Relaxed structures: P21/m MoTe2(001) on Pm-3m ScF3(110)

6 cells of MoTe2(001) on 6 of ScF3(110), with [010] along [1-11]; the film is strained by +4.0% and −0.2% in the plane and −2.0% along its normal. The learned potential PET-MAD placed the film on the substrate, for up to three pairs of terminations. DFT then relaxed up to 6 Å on each side of the interface, with the rest of the substrate held and the rest of the film rigid, and the same atoms of each slab alone.

The interface (126 F, 24 Mo, 42 Sc and 48 Te atoms), relaxed in r2SCAN+rVV10:
240
Lattice="4.0316 5.7015 0 -16.1263 11.403 0 0 0 48" pbc="T T F"
F 0 0.717 7.347
F -8.063 6.419 7.347
F -4.032 6.419 7.347
F 0 6.419 7.347
F -12.095 12.12 7.347
F -8.063 12.12 7.347
Sc 0.005 0.013 9.035
Sc -8.058 5.714 9.035
Sc -4.026 5.714 9.035
Sc 0.005 5.714 9.035
Sc -12.089 11.416 9.035
Sc -8.058 11.416 9.035
F -6.043 5.467 9.065
F -2.011 5.467 9.065
F 2.02 5.467 9.065
F -14.106 11.169 9.065
F -10.074 11.169 9.065
F -6.043 11.169 9.065
F -4.032 4.084 10.266
F -0.001 4.084 10.266
F -12.095 9.786 10.266
F -8.064 9.786 10.266
F -4.032 9.786 10.266
F -12.095 15.487 10.266
F 0.001 1.382 10.44
F -8.062 7.084 10.44
F -4.03 7.084 10.44
F 0.001 7.084 10.44
F -12.093 12.785 10.44
F -8.062 12.785 10.44
Sc -4.029 2.854 11.826
Sc 0.003 2.854 11.826
Sc -12.092 8.555 11.826
Sc -8.06 8.555 11.826
Sc -4.029 8.555 11.826
Sc -12.092 14.257 11.826
F -2.013 2.851 11.852
F -10.076 8.552 11.852
F -6.045 8.552 11.852
F -2.013 8.552 11.852
F -14.108 14.254 11.852
F -10.076 14.254 11.852
F 0 1.425 13.243
F -4.032 4.276 13.243
F 0 4.276 13.243
F -8.063 7.127 13.243
F -4.032 7.127 13.243
F 0 7.127 13.243
F -12.095 9.978 13.243
F -8.063 9.978 13.243
F -4.032 9.978 13.243
F -12.095 12.828 13.243
F -8.063 12.828 13.243
F -12.095 15.679 13.243
Sc 0 0 14.668
Sc -8.063 5.702 14.668
F -6.047 5.702 14.668
Sc -4.032 5.702 14.668
F -2.016 5.702 14.668
Sc 0 5.702 14.668
F 2.016 5.702 14.668
F -14.11 11.403 14.668
Sc -12.095 11.403 14.668
F -10.079 11.403 14.668
Sc -8.063 11.403 14.668
F -6.047 11.403 14.668
F 0 1.425 16.093
F -4.032 4.276 16.093
F 0 4.276 16.093
F -8.063 7.127 16.093
F -4.032 7.127 16.093
F 0 7.127 16.093
F -12.095 9.978 16.093
F -8.063 9.978 16.093
F -4.032 9.978 16.093
F -12.095 12.828 16.093
F -8.063 12.828 16.093
F -12.095 15.679 16.093
Sc -4.032 2.851 17.519
F -2.016 2.851 17.519
Sc 0 2.851 17.519
F 2.016 2.851 17.519
Sc -12.095 8.552 17.519
F -10.079 8.552 17.519
Sc -8.063 8.552 17.519
F -6.047 8.552 17.519
Sc -4.032 8.552 17.519
F -2.016 8.552 17.519
Sc -12.095 14.254 17.519
F -10.079 14.254 17.519
F 0 1.425 18.944
F -4.032 4.276 18.944
F 0 4.276 18.944
F -8.063 7.127 18.944
F -4.032 7.127 18.944
F 0 7.127 18.944
F -12.095 9.978 18.944
F -8.063 9.978 18.944
F -4.032 9.978 18.944
F -12.095 12.828 18.944
F -8.063 12.828 18.944
F -12.095 15.679 18.944
Sc 0 0 20.37
Sc -8.063 5.702 20.37
F -6.047 5.702 20.37
Sc -4.032 5.702 20.37
F -2.016 5.702 20.37
Sc 0 5.702 20.37
F 2.016 5.702 20.37
F -14.11 11.403 20.37
Sc -12.095 11.403 20.37
F -10.079 11.403 20.37
Sc -8.063 11.403 20.37
F -6.047 11.403 20.37
F 0 1.425 21.795
F -4.032 4.276 21.795
F 0 4.276 21.795
F -8.063 7.127 21.795
F -4.032 7.127 21.795
F 0 7.127 21.795
F -12.095 9.978 21.795
F -8.063 9.978 21.795
F -4.032 9.978 21.795
F -12.095 12.828 21.795
F -8.063 12.828 21.795
F -12.095 15.679 21.795
Sc 0.003 2.846 23.219
F -2.019 2.896 23.175
F 2.017 2.86 23.213
Sc -12.09 8.549 23.204
F -6.04 8.466 23.198
Sc -4.026 8.539 23.202
Sc 0.008 8.523 23.203
F -10.077 8.645 23.177
Sc -8.063 8.569 23.227
F -2.006 8.606 23.178
F -10.073 14.233 23.194
Sc -12.091 14.277 23.233
F -0.06 1.261 24.459
F 0.043 6.957 24.493
F -7.965 12.721 24.51
F -3.852 7.113 24.61
F -12.101 12.802 24.623
F -8.242 7.189 24.683
F -7.931 9.847 24.747
F -0.004 4.038 24.811
F -12.15 9.727 24.819
F -4.12 9.762 24.78
F -12.064 15.551 24.759
F -4.023 3.933 24.863
F -6.047 5.68 25.451
Sc -4.056 5.63 25.91
F -10.045 11.168 25.855
Sc -3.997 11.373 25.945
Sc -0.002 0.107 26.049
F -2.022 5.507 25.996
Sc 0.009 5.711 26.019
F -14.112 11.261 26.044
Sc -12.073 11.381 25.984
Sc -8.041 11.475 26.022
F 2.028 5.429 26.114
F -6.022 11.269 26.127
F -0.026 1.484 27.268
F -0.037 6.812 27.487
F -8.151 12.614 27.459
F -7.683 5.778 27.735
F -4.394 5.893 27.684
F -11.944 12.011 27.697
Te -9.767 7.144 29.917
Te -7.743 9.974 29.905
Te -15.147 10.919 29.916
Te -13.16 13.816 29.928
Te -4.367 3.339 29.973
Te -2.329 6.189 29.986
Te -0.723 2.904 30.527
Te 1.295 5.737 30.522
Te -6.08 6.686 30.54
Te -4.058 9.512 30.52
Te -11.476 10.458 30.494
Te -9.475 13.334 30.503
Mo -6.18 11.017 31.838
Mo -13.571 11.961 31.836
Mo -2.81 4.375 31.908
Mo -0.782 7.227 31.911
Mo -8.194 8.162 31.851
Mo -11.562 14.808 31.857
Mo -0.389 0.516 32.026
Mo -11.153 8.101 32.023
Mo -9.137 10.958 32.006
Mo 1.626 3.371 32.052
Mo -5.769 4.317 32.063
Mo -3.744 7.165 32.07
Te -7.884 5.804 33.323
Te -5.864 8.656 33.325
Te -13.249 9.593 33.312
Te -11.231 12.437 33.308
Te -2.467 1.994 33.357
Te -0.466 4.849 33.365
Te -9.588 9.143 33.941
Te -7.575 11.984 33.938
Te -4.214 5.355 33.997
Te -2.194 8.211 33.996
Te -14.937 12.934 33.954
Te -12.924 15.802 33.963
Te -1.758 3.611 36.7
Te 0.258 6.462 36.7
Te -7.133 7.412 36.7
Te -5.117 10.263 36.7
Te -12.509 11.213 36.7
Te -10.493 14.064 36.7
Te -0.057 0.273 37.317
Te 1.959 3.124 37.317
Te -5.433 4.074 37.317
Te -3.417 6.925 37.317
Te -10.808 7.875 37.317
Te -8.792 10.726 37.317
Mo -3.341 2.597 38.625
Mo -1.325 5.448 38.625
Mo -8.716 6.398 38.625
Mo -6.701 9.249 38.625
Mo -14.092 10.199 38.625
Mo -12.076 13.05 38.625
Mo -0.379 2.641 38.805
Mo 1.637 5.492 38.805
Mo -5.755 6.442 38.805
Mo -3.739 9.293 38.805
Mo -11.13 10.243 38.805
Mo -9.114 13.094 38.805
Te -3.666 4.966 40.154
Te -1.65 7.817 40.154
Te -9.042 8.767 40.154
Te -7.026 11.618 40.154
Te -14.417 12.568 40.154
Te -12.401 15.419 40.154
Te -1.974 1.63 40.732
Te 0.042 4.48 40.732
Te -7.349 5.431 40.732
Te -5.333 8.281 40.732
Te -12.725 9.232 40.732
Te -10.709 12.082 40.732

The strained slab of P21/m MoTe2(001) alone (24 Mo and 48 Te atoms), relaxed in r2SCAN+rVV10:
72
Lattice="4.0316 5.7015 0 -16.1263 11.403 0 0 0 24" pbc="T T F"
Te -4.298 3.238 6.595
Te -2.282 6.088 6.595
Te -9.673 7.038 6.595
Te -7.657 9.89 6.596
Te -15.048 10.839 6.594
Te -13.032 13.691 6.594
Te -0.644 2.792 7.163
Te 1.372 5.643 7.161
Te -6.018 6.592 7.166
Te -4.002 9.444 7.164
Te -11.393 10.393 7.164
Te -9.378 13.244 7.162
Mo -2.736 4.271 8.528
Mo -0.717 7.119 8.528
Mo -8.112 8.072 8.528
Mo -6.092 10.921 8.529
Mo -13.487 11.874 8.526
Mo -11.468 14.723 8.527
Mo -0.315 0.424 8.686
Mo 1.7 3.273 8.686
Mo -5.688 4.224 8.689
Mo -3.675 7.072 8.689
Mo -11.065 8.025 8.689
Mo -9.051 10.873 8.688
Te -2.406 1.903 10.002
Te -0.392 4.751 10.002
Te -7.781 5.704 10.002
Te -5.767 8.552 10.002
Te -13.157 9.505 10
Te -11.143 12.354 10
Te -4.138 5.263 10.614
Te -2.117 8.111 10.613
Te -9.514 9.065 10.614
Te -7.493 11.912 10.613
Te -14.89 12.867 10.611
Te -12.871 15.716 10.61
Te -1.893 3.674 13.365
Te 0.122 6.524 13.365
Te -7.269 7.475 13.365
Te -5.253 10.325 13.365
Te -12.644 11.276 13.365
Te -10.629 14.126 13.365
Te -0.193 0.335 13.982
Te 1.823 3.186 13.982
Te -5.568 4.136 13.982
Te -3.552 6.987 13.982
Te -10.944 7.937 13.982
Te -8.928 10.788 13.982
Mo -3.477 2.659 15.29
Mo -1.461 5.51 15.29
Mo -8.852 6.46 15.29
Mo -6.836 9.311 15.29
Mo -14.228 10.261 15.29
Mo -12.212 13.112 15.29
Mo -0.515 2.704 15.47
Mo 1.501 5.555 15.47
Mo -5.891 6.505 15.47
Mo -3.875 9.356 15.47
Mo -11.266 10.306 15.47
Mo -9.25 13.157 15.47
Te -3.802 5.029 16.819
Te -1.786 7.88 16.819
Te -9.177 8.83 16.819
Te -7.162 11.681 16.819
Te -14.553 12.631 16.819
Te -12.537 15.482 16.819
Te -2.11 1.692 17.397
Te -0.094 4.543 17.397
Te -7.485 5.493 17.397
Te -5.469 8.344 17.397
Te -12.86 9.294 17.397
Te -10.845 12.145 17.397

The interface (126 F, 24 Mo, 42 Sc and 48 Te atoms), relaxed in r2SCAN+rVV10:
240
Lattice="4.0316 5.7015 0 -16.1263 11.403 0 0 0 48" pbc="T T F"
F 0 0.717 7.332
F -8.063 6.419 7.332
F -4.032 6.419 7.332
F 0 6.419 7.332
F -12.095 12.12 7.332
F -8.063 12.12 7.332
Sc 0.005 0.013 9.02
F -6.043 5.467 9.049
F -2.011 5.467 9.049
F 2.02 5.467 9.049
Sc -8.058 5.714 9.02
Sc -4.026 5.714 9.02
Sc 0.005 5.714 9.02
F -14.106 11.169 9.049
F -10.074 11.169 9.049
F -6.043 11.169 9.049
Sc -12.089 11.416 9.02
Sc -8.058 11.416 9.02
F -4.032 4.084 10.251
F -0.001 4.084 10.251
F -12.095 9.786 10.251
F -8.064 9.786 10.251
F -4.032 9.786 10.251
F -12.095 15.487 10.251
F 0.001 1.382 10.425
F -8.062 7.084 10.425
F -4.03 7.084 10.425
F 0.001 7.084 10.425
F -12.093 12.785 10.425
F -8.062 12.785 10.425
Sc -4.029 2.854 11.811
F -2.013 2.851 11.836
Sc 0.003 2.854 11.811
Sc -12.092 8.555 11.811
F -10.076 8.552 11.836
Sc -8.06 8.555 11.811
F -6.045 8.552 11.836
Sc -4.029 8.555 11.811
F -2.013 8.552 11.836
F -14.108 14.254 11.836
Sc -12.092 14.257 11.811
F -10.076 14.254 11.836
F 0 1.425 13.227
F -4.032 4.276 13.227
F 0 4.276 13.227
F -8.063 7.127 13.227
F -4.032 7.127 13.227
F 0 7.127 13.227
F -12.095 9.978 13.227
F -8.063 9.978 13.227
F -4.032 9.978 13.227
F -12.095 12.828 13.227
F -8.063 12.828 13.227
F -12.095 15.679 13.227
Sc 0 0 14.653
Sc -8.063 5.702 14.653
F -6.047 5.702 14.653
Sc -4.032 5.702 14.653
F -2.016 5.702 14.653
Sc 0 5.702 14.653
F 2.016 5.702 14.653
F -14.11 11.403 14.653
Sc -12.095 11.403 14.653
F -10.079 11.403 14.653
Sc -8.063 11.403 14.653
F -6.047 11.403 14.653
F 0 1.425 16.078
F -4.032 4.276 16.078
F 0 4.276 16.078
F -8.063 7.127 16.078
F -4.032 7.127 16.078
F 0 7.127 16.078
F -12.095 9.978 16.078
F -8.063 9.978 16.078
F -4.032 9.978 16.078
F -12.095 12.828 16.078
F -8.063 12.828 16.078
F -12.095 15.679 16.078
Sc -4.032 2.851 17.504
F -2.016 2.851 17.504
Sc 0 2.851 17.504
F 2.016 2.851 17.504
Sc -12.095 8.552 17.504
F -10.079 8.552 17.504
Sc -8.063 8.552 17.504
F -6.047 8.552 17.504
Sc -4.032 8.552 17.504
F -2.016 8.552 17.504
Sc -12.095 14.254 17.504
F -10.079 14.254 17.504
F 0 1.425 18.929
F -4.032 4.276 18.929
F 0 4.276 18.929
F -8.063 7.127 18.929
F -4.032 7.127 18.929
F 0 7.127 18.929
F -12.095 9.978 18.929
F -8.063 9.978 18.929
F -4.032 9.978 18.929
F -12.095 12.828 18.929
F -8.063 12.828 18.929
F -12.095 15.679 18.929
Sc 0 0 20.354
Sc -8.063 5.702 20.354
F -6.047 5.702 20.354
Sc -4.032 5.702 20.354
F -2.016 5.702 20.354
Sc 0 5.702 20.354
F 2.016 5.702 20.354
F -14.11 11.403 20.354
Sc -12.095 11.403 20.354
F -10.079 11.403 20.354
Sc -8.063 11.403 20.354
F -6.047 11.403 20.354
F 0 1.425 21.78
F -4.032 4.276 21.78
F 0 4.276 21.78
F -8.063 7.127 21.78
F -4.032 7.127 21.78
F 0 7.127 21.78
F -12.095 9.978 21.78
F -8.063 9.978 21.78
F -4.032 9.978 21.78
F -12.095 12.828 21.78
F -8.063 12.828 21.78
F -12.095 15.679 21.78
Sc 0.006 2.809 23.183
F -2.014 2.945 23.184
F 2.011 2.871 23.172
F -2.015 8.458 23.186
Sc -0.001 8.534 23.174
Sc -12.09 8.563 23.226
F -10.082 8.578 23.187
Sc -8.071 8.561 23.21
F -6.052 8.603 23.173
Sc -4.044 8.589 23.204
Sc -12.088 14.242 23.208
F -10.076 14.261 23.221
F -0.009 1.164 24.383
F -8.09 6.952 24.436
F -12.113 12.582 24.367
F 0.205 7.004 24.486
F -8.021 12.649 24.467
F -4.211 7.159 24.628
F -3.954 9.884 24.709
F -4.191 3.954 24.825
F -12.083 9.839 24.775
F -8.075 9.813 24.762
F -12.105 15.475 24.773
F 0.051 3.854 24.884
F -2.043 5.531 25.349
Sc -0.045 5.602 25.834
Sc -4.023 5.652 25.86
Sc -0.008 0.047 25.996
Sc -8.075 5.8 26.038
Sc -12.089 11.534 26.034
Sc -8.027 11.457 26.038
F 1.985 5.466 26.087
F -6.052 5.554 26.133
F -6.022 11.048 26.165
F -14.111 11.176 26.199
F -10.058 11.249 26.184
F -12.137 13.135 26.969
F -8.135 7.282 27.145
F -0.117 1.478 27.16
F -7.87 12.894 27.202
F -0.534 6.217 27.499
F -3.657 6.052 27.611
Te -5.953 7.494 29.424
Te -3.935 10.32 29.403
Te -11.421 11.254 29.457
Te -9.438 14.184 29.455
Te -0.582 3.688 29.592
Te 1.478 6.551 29.614
Te -7.73 10.811 29.934
Te -9.761 7.993 29.979
Te -4.292 4.15 30.104
Te -2.27 7.05 30.147
Te -15.11 11.793 30.114
Te -13.092 14.667 30.097
Mo -9.811 12.302 31.339
Mo -6.433 5.679 31.351
Mo -4.413 8.531 31.371
Mo -11.838 9.435 31.382
Mo -1.024 1.884 31.541
Mo 0.968 4.735 31.521
Mo -7.387 8.462 31.493
Mo -5.38 11.31 31.471
Mo -12.746 12.268 31.579
Mo -10.736 15.117 31.611
Mo -1.992 4.689 31.661
Mo 0.045 7.529 31.685
Te -9.472 9.931 32.816
Te -7.458 12.766 32.812
Te -4.132 6.186 32.885
Te -2.106 9.038 32.884
Te 1.331 2.344 32.956
Te 3.326 5.192 32.97
Te -7.866 6.653 33.416
Te -5.849 9.516 33.423
Te -13.171 10.434 33.507
Te -11.142 13.257 33.494
Te -2.455 2.889 33.608
Te -0.447 5.726 33.606
Te -0.093 1.187 36.263
Te 1.922 4.038 36.263
Te -5.469 4.988 36.263
Te -3.453 7.839 36.263
Te -10.844 8.789 36.263
Te -8.829 11.64 36.263
Te -1.744 4.488 36.874
Te 0.272 7.339 36.874
Te -7.119 8.289 36.874
Te -5.104 11.14 36.874
Te -12.495 12.09 36.874
Te -10.479 14.941 36.874
Mo 0.343 3.011 38.191
Mo 2.359 5.862 38.191
Mo -5.032 6.812 38.191
Mo -3.017 9.663 38.191
Mo -10.408 10.613 38.191
Mo -8.392 13.464 38.191
Mo -4.089 4.008 38.368
Mo -2.073 6.859 38.368
Mo -9.464 7.809 38.368
Mo -7.449 10.66 38.368
Mo -14.84 11.61 38.368
Mo -12.824 14.461 38.368
Te -2.004 2.53 39.715
Te 0.012 5.381 39.715
Te -7.379 6.331 39.715
Te -5.364 9.182 39.715
Te -12.755 10.132 39.715
Te -10.739 12.983 39.715
Te -3.666 5.846 40.297
Te -1.65 8.697 40.297
Te -9.041 9.647 40.297
Te -7.026 12.498 40.297
Te -14.417 13.448 40.297
Te -12.401 16.299 40.297

The strained slab of P21/m MoTe2(001) alone (24 Mo and 48 Te atoms), relaxed in r2SCAN+rVV10:
72
Lattice="4.0316 5.7015 0 -16.1263 11.403 0 0 0 24" pbc="T T F"
Te -0.311 3.088 6.585
Te 1.704 5.938 6.585
Te -5.687 6.89 6.586
Te -3.67 9.741 6.586
Te -11.062 10.69 6.586
Te -9.047 13.54 6.586
Te -4.051 3.593 7.152
Te -2.032 6.442 7.154
Te -9.422 7.394 7.154
Te -7.407 10.246 7.153
Te -14.798 11.193 7.154
Te -12.785 14.046 7.151
Mo -0.764 1.269 8.518
Mo 1.251 4.12 8.519
Mo -6.14 5.072 8.519
Mo -4.122 7.921 8.518
Mo -11.517 8.873 8.518
Mo -9.498 11.721 8.52
Mo -1.705 4.074 8.678
Mo 0.311 6.924 8.678
Mo -7.08 7.873 8.679
Mo -5.061 10.728 8.679
Mo -12.456 11.675 8.678
Mo -10.44 14.527 8.678
Te -3.795 5.554 9.996
Te -1.78 8.406 9.995
Te -9.172 9.352 9.994
Te -7.154 12.205 9.993
Te -14.548 13.155 9.994
Te -12.531 16.006 9.994
Te -2.166 2.262 10.603
Te -0.153 5.114 10.602
Te -7.542 6.065 10.604
Te -5.523 8.913 10.603
Te -12.92 9.866 10.603
Te -10.9 12.714 10.603
Te 0.084 0.674 13.368
Te 2.1 3.525 13.368
Te -5.292 4.475 13.368
Te -3.276 7.326 13.368
Te -10.667 8.276 13.368
Te -8.651 11.127 13.368
Te -1.567 3.976 13.98
Te 0.449 6.827 13.98
Te -6.942 7.777 13.98
Te -4.926 10.627 13.98
Te -12.317 11.578 13.98
Te -10.302 14.429 13.98
Mo 0.52 2.498 15.297
Mo 2.536 5.349 15.297
Mo -4.855 6.299 15.297
Mo -2.839 9.15 15.297
Mo -10.23 10.1 15.297
Mo -8.215 12.951 15.297
Mo -3.912 3.496 15.473
Mo -1.896 6.346 15.473
Mo -9.287 7.297 15.473
Mo -7.271 10.147 15.473
Mo -14.662 11.098 15.473
Mo -12.647 13.948 15.473
Te -1.826 2.018 16.821
Te 0.189 4.868 16.821
Te -7.202 5.819 16.821
Te -5.186 8.669 16.821
Te -12.577 9.62 16.821
Te -10.561 12.47 16.821
Te -3.489 5.334 17.402
Te -1.473 8.184 17.402
Te -8.864 9.135 17.402
Te -6.848 11.985 17.402
Te -14.239 12.936 17.402
Te -12.224 15.786 17.402
